Relaxed crystal structures

AgSn2Se3 (P-3m1), relaxed in r2SCAN+rVV10:
{"group": "P-3m1", "cell": {"a": 4.091, "c": 9.948}, "sites": [["Ag", "1a", 0, 0, 0], ["Sn", "2d", "1/3", "2/3", 0.6795], ["Se", "2d", "1/3", "2/3", 0.1561], ["Se", "1b", 0, 0, 0.5]]}

Ac3SnSe2 (P-3m1), relaxed in r2SCAN+rVV10:
{"group": "P-3m1", "cell": {"a": 4.654, "c": 11.004}, "sites": [["Sn", "1a", 0, 0, 0], ["Ac", "2d", "1/3", "2/3", 0.1697], ["Se", "2d", "1/3", "2/3", 0.6548], ["Ac", "1b", 0, 0, 0.5]]}

Ni3InSnSe2 (R-3m), relaxed in r2SCAN+rVV10:
{"group": "R-3m", "cell": {"a": 5.403, "c": 13.939}, "sites": [["Ni", "9d", 0.5, 0, 0.5], ["In", "3a", 0, 0, 0], ["Sn", "3b", 0, 0, 0.5], ["Se", "6c", 0, 0, 0.2859]]}

Ni3InSnSe2 (R-3m), relaxed in PBEsol:
{"group": "R-3m", "cell": {"a": 5.368, "c": 13.93}, "sites": [["Ni", "9d", 0.5, 0, 0.5], ["In", "3a", 0, 0, 0], ["Sn", "3b", 0, 0, 0.5], ["Se", "6c", 0, 0, 0.2867]]}
